Relaxed crystal structures

Co (Fm-3m), relaxed in PBE:
{"group": "Fm-3m", "cell": {"a": 3.521}, "sites": [["Co", "4a", 0, 0, 0]]}

TiMnCo4Si2 (P4/mmm), relaxed in PBE:
{"group": "P4/mmm", "cell": {"a": 4.034, "c": 5.665}, "sites": [["Co", "4i", 0, 0.5, 0.2487], ["Mn", "1a", 0, 0, 0], ["Ti", "1d", 0.5, 0.5, 0.5], ["Si", "1c", 0.5, 0.5, 0], ["Si", "1b", 0, 0, 0.5]]}
